Relaxed surfaces of LaSr2 (P4/nmm)

Miller indices refer to the conventional cell with roughly a = 4.0 Å, c = 18.2 Å. A slab's termination, or an adsorbate's site, needn't be the most stable one. Unless it was free, the lattice is the bulk crystal's, which may come from another functional.

A (001) slab (4 La and 8 Sr atoms), relaxed in r2SCAN with the first 4 atoms held:
12
Lattice="4.082 0 0 0 8.191 0 0 0 30.3104" pbc="T T F"
La 1.02 1.118 13.072
La 1.02 5.213 13.072
Sr 3.061 3.16 15.977
Sr 3.061 7.256 15.977
Sr 1.02 1.093 7.941
Sr 1.02 5.188 7.941
La 3.061 3.145 10.677
La 3.061 7.24 10.677
Sr 1.02 1.119 19.272
Sr 1.02 5.214 19.272
Sr 3.061 3.164 22.381
Sr 3.061 7.259 22.381

A (001) slab (4 La and 8 Sr atoms), relaxed in r2SCAN:
12
Lattice="4.082 0 0 0 8.191 0 0 0 30.3583" pbc="T T F"
Sr 3.061 3.118 7.944
Sr 3.061 7.214 7.944
Sr 1.02 1.085 11.101
Sr 1.02 5.181 11.101
La 3.061 3.152 14.01
La 3.061 7.247 14.01
La 1.02 1.107 16.349
La 1.02 5.203 16.349
Sr 3.061 3.174 19.257
Sr 3.061 7.269 19.257
Sr 1.02 1.141 22.415
Sr 1.02 5.237 22.415

A (102) slab (8 La and 16 Sr atoms, net moment 0.7 μB), relaxed in r2SCAN with the first 10 atoms held:
24
Lattice="4.082 0 0 0 19.6976 0 0 0 29.6916" pbc="T T F"
Sr 1.02 10.88 12.228
Sr 3.061 14.703 12.722
Sr 1.02 18.483 13.237
Sr 3.061 2.609 13.732
La 1.02 6.101 14.407
La 3.061 9.073 15.285
Sr 1.02 12.566 15.96
Sr 3.061 16.389 16.454
Sr 1.02 0.471 16.97
Sr 3.061 4.295 17.464
La 3.061 5.458 8.385
Sr 1.02 8.866 8.505
Sr 3.061 12.898 9.022
Sr 1.02 16.797 9.533
Sr 3.061 1.136 9.82
La 1.02 4.496 11.06
La 3.061 7.474 11.644
La 1.02 7.7 18.047
La 3.061 10.678 18.632
Sr 1.02 14.038 19.872
Sr 3.061 18.075 20.159
Sr 1.02 2.277 20.669
Sr 3.061 6.308 21.187
La 1.02 9.716 21.306

A (103) slab (16 La and 32 Sr atoms), relaxed in r2SCAN with the first 24 atoms held:
48
Lattice="8.191 0 0 0.0818 21.7301 0 0 0 26.2173" pbc="T T F"
La 1.118 17.524 11.241
La 5.213 17.524 11.241
Sr 3.16 21.074 11.192
Sr 7.256 21.074 11.192
Sr 1.054 3.204 11.355
Sr 5.149 3.204 11.355
Sr 3.124 7.024 11.49
Sr 7.219 7.024 11.49
La 3.141 14.435 11.604
La 7.237 14.435 11.604
Sr 1.099 10.885 11.653
Sr 5.195 10.885 11.653
La 1.118 15.223 14.613
La 5.213 15.223 14.613
Sr 3.16 18.773 14.564
Sr 7.256 18.773 14.564
Sr 1.054 0.904 14.727
Sr 5.149 0.904 14.727
Sr 3.124 4.724 14.863
Sr 7.219 4.724 14.863
Sr 1.099 8.584 15.025
Sr 5.195 8.584 15.025
La 3.141 12.134 14.976
La 7.237 12.134 14.976
Sr 3.095 1.641 7.812
Sr 7.19 1.641 7.812
Sr 1.039 5.542 7.95
Sr 5.135 5.542 7.95
Sr 3.112 9.384 8.102
Sr 7.207 9.384 8.102
La 1.1 19.599 8.162
La 5.196 19.599 8.162
Sr 1.035 13.206 8.273
Sr 5.131 13.206 8.273
La 3.165 16.67 8.334
La 7.261 16.67 8.334
La 1.094 12.988 17.883
La 5.189 12.988 17.883
Sr 3.224 16.453 17.944
Sr 7.319 16.453 17.944
La 3.159 10.059 18.055
La 7.254 10.059 18.055
Sr 1.147 20.274 18.115
Sr 5.243 20.274 18.115
Sr 3.138 2.386 18.267
Sr 7.234 2.386 18.267
Sr 1.083 6.287 18.405
Sr 5.178 6.287 18.405
